Relaxed structures: Fm-3m ZrN(100) on Pmn21 Te2SO7(010)

4 cells of ZrN(100) on 1 of Te2SO7(010), with [001] along [001]; the film is strained by +0.4% and −3.7% in the plane and +0.8% along its normal. The learned potential PET-MAD placed the film on the substrate, for up to three pairs of terminations. DFT then relaxed up to 6 Å on each side of the interface, with the rest of the substrate held and the rest of the film rigid, and the same atoms of each slab alone.

The interface (24 N, 42 O, 6 S, 12 Te and 24 Zr atoms), relaxed in r2SCAN+rVV10:
108
Lattice="4.5979 0 0 0 8.8242 0 0 0 50.4" pbc="T T F"
O 0.319 4.415 6.949
S 4.328 4.416 8.236
O 3.463 3.195 8.451
O 3.466 5.638 8.453
O 0.731 4.413 9.367
Te 2.303 2.673 10.22
Te 2.296 6.148 10.227
O 3.974 1.97 10.835
O 3.965 6.855 10.842
O 2.817 4.411 10.889
O 1.686 2.403 12.143
O 1.678 6.41 12.149
O 0.513 8.822 12.179
Te 4.594 1.777 12.749
Te 4.589 7.047 12.755
O 0.136 4.412 13.746
O 3.021 0 13.876
O 1.102 1.22 14.666
O 1.102 7.604 14.666
S 1.938 0 14.871
S 4.237 4.412 15.117
O 3.401 3.192 15.322
O 3.401 5.632 15.322
O 0.722 4.412 16.113
O 2.435 0 16.242
Te 2.282 2.643 17.22
Te 2.282 6.181 17.22
O 4.002 2.091 17.805
O 2.716 4.412 17.829
O 4.002 6.733 17.805
O 0.418 0 19.09
O 1.703 2.321 19.114
O 1.703 6.503 19.114
Te 4.58 1.769 19.699
Te 4.58 7.055 19.699
O 0.136 4.412 20.677
O 3.021 0 20.806
O 1.102 1.22 21.597
O 1.102 7.604 21.597
S 1.938 0 21.802
S 4.237 4.412 22.048
O 3.401 3.192 22.253
O 3.401 5.632 22.253
O 0.722 4.412 23.043
O 2.433 8.801 23.176
Te 2.257 6.093 24.086
Te 2.452 2.539 24.257
O 4.129 2 24.701
O 3.936 6.835 24.745
O 2.825 4.417 24.767
O 1.625 6.345 26.054
O 0.485 8.799 26.163
O 1.91 2.332 26.268
Te 4.554 7.039 26.57
Te 0.276 1.737 27.005
O 2.981 8.802 27.986
O 1.278 7.246 28.74
S 2.304 8.21 29.139
O 1.695 0.482 29.965
O 3.314 7.493 29.984
Zr 1.404 0.748 32.087
N 1.408 2.959 32.139
Zr 3.703 7.367 32.089
N 3.724 0.759 32.203
Zr 1.401 5.166 32.249
N 3.7 5.158 32.152
N 1.376 7.358 32.221
Zr 3.704 2.955 32.253
N 1.409 0.755 34.368
N 3.702 2.962 34.393
N 1.404 5.16 34.389
N 3.696 7.366 34.37
Zr 3.709 0.73 34.504
Zr 1.404 2.934 34.502
Zr 3.702 5.187 34.503
Zr 1.396 7.393 34.506
Zr 1.403 0.752 36.77
N 3.702 0.752 36.77
N 1.403 2.958 36.77
Zr 3.702 2.958 36.77
Zr 1.403 5.164 36.77
N 3.702 5.164 36.77
N 1.403 7.37 36.77
Zr 3.702 7.37 36.77
N 1.403 0.752 39.077
Zr 3.702 0.752 39.077
Zr 1.403 2.958 39.077
N 3.702 2.958 39.077
N 1.403 5.164 39.077
Zr 3.702 5.164 39.077
Zr 1.403 7.37 39.077
N 3.702 7.37 39.077
Zr 1.401 0.75 41.365
N 3.701 0.75 41.398
N 1.402 2.956 41.398
Zr 3.7 2.957 41.365
Zr 1.401 5.163 41.365
N 3.701 5.162 41.398
N 1.402 7.368 41.398
Zr 3.7 7.369 41.365
Zr 3.7 0.752 43.565
Zr 1.401 2.958 43.565
Zr 3.7 5.164 43.565
Zr 1.401 7.37 43.565
N 1.403 0.752 43.785
N 3.701 2.958 43.785
N 1.403 5.164 43.785
N 3.701 7.37 43.785

The slab of Pmn21 Te2SO7(010) alone (42 O, 6 S and 12 Te atoms), relaxed in r2SCAN+rVV10:
60
Lattice="4.5979 0 0 0 8.8242 0 0 0 38.4" pbc="T T F"
O 0.319 4.415 7.692
S 4.328 4.416 8.979
O 3.463 3.195 9.194
O 3.466 5.638 9.197
O 0.731 4.413 10.11
Te 2.303 2.673 10.963
Te 2.296 6.148 10.971
O 3.974 1.97 11.578
O 2.817 4.411 11.632
O 3.965 6.855 11.585
O 1.686 2.403 12.886
O 1.678 6.41 12.892
O 0.513 8.822 12.922
Te 4.594 1.777 13.492
Te 4.589 7.047 13.498
O 0.136 4.412 14.489
O 3.021 0 14.619
O 1.102 1.22 15.41
O 1.102 7.604 15.41
S 1.938 0 15.615
S 4.237 4.412 15.86
O 3.401 3.192 16.065
O 3.401 5.632 16.065
O 0.722 4.412 16.856
O 2.435 0 16.986
Te 2.282 2.643 17.963
Te 2.282 6.181 17.963
O 4.002 2.091 18.548
O 4.002 6.733 18.548
O 2.716 4.412 18.572
O 0.418 0 19.834
O 1.703 2.321 19.858
O 1.703 6.503 19.858
Te 4.58 1.769 20.442
Te 4.58 7.055 20.442
O 0.136 4.412 21.42
O 3.021 0 21.55
O 1.102 1.22 22.34
O 1.102 7.604 22.34
S 1.938 0 22.545
S 4.237 4.412 22.791
O 3.401 3.192 22.996
O 3.401 5.632 22.996
O 0.722 4.412 23.787
O 2.435 0 23.92
Te 2.292 2.637 24.908
Te 2.286 6.18 24.909
O 3.979 2.015 25.515
O 2.792 4.409 25.486
O 3.97 6.806 25.518
O 1.669 2.429 26.813
O 1.66 6.378 26.813
O 0.504 8.818 26.751
Te 0.003 1.726 27.419
Te 4.595 7.088 27.421
O 3.031 8.818 28.254
O 1.17 1.211 29.191
O 1.169 7.6 29.191
S 2.037 8.817 29.403
O 2.652 8.816 30.678

The strained slab of Fm-3m ZrN(100) alone (24 N and 24 Zr atoms), relaxed in r2SCAN+rVV10:
48
Lattice="4.5979 0 0 0 8.8242 0 0 0 25.6" pbc="T T F"
N 3.617 1.005 6.975
N 1.318 3.211 6.975
N 3.617 5.417 6.975
N 1.318 7.623 6.975
Zr 1.318 1.005 7.138
Zr 3.617 3.211 7.138
Zr 1.318 5.417 7.138
Zr 3.617 7.623 7.138
N 1.318 1.005 9.321
N 3.617 3.211 9.321
N 1.318 5.417 9.321
N 3.617 7.623 9.321
Zr 3.617 1.005 9.367
Zr 1.318 3.211 9.367
Zr 3.617 5.417 9.367
Zr 1.318 7.623 9.367
Zr 1.318 1.005 11.646
N 3.617 1.005 11.646
N 1.318 3.211 11.646
Zr 3.617 3.211 11.646
Zr 1.318 5.417 11.646
N 3.617 5.417 11.646
N 1.318 7.623 11.646
Zr 3.617 7.623 11.646
N 1.318 1.005 13.954
Zr 3.617 1.005 13.954
Zr 1.318 3.211 13.954
N 3.617 3.211 13.954
N 1.318 5.417 13.954
Zr 3.617 5.417 13.954
Zr 1.318 7.623 13.954
N 3.617 7.623 13.954
Zr 1.316 1.003 16.242
Zr 3.615 3.209 16.242
Zr 1.316 5.415 16.242
Zr 3.615 7.622 16.242
N 3.617 1.003 16.274
N 1.318 3.209 16.274
N 3.617 5.415 16.274
N 1.318 7.621 16.274
Zr 3.616 1.005 18.442
Zr 1.317 3.211 18.442
Zr 3.616 5.417 18.442
Zr 1.317 7.623 18.442
N 1.318 1.004 18.662
N 3.617 3.211 18.662
N 1.318 5.417 18.662
N 3.617 7.623 18.662
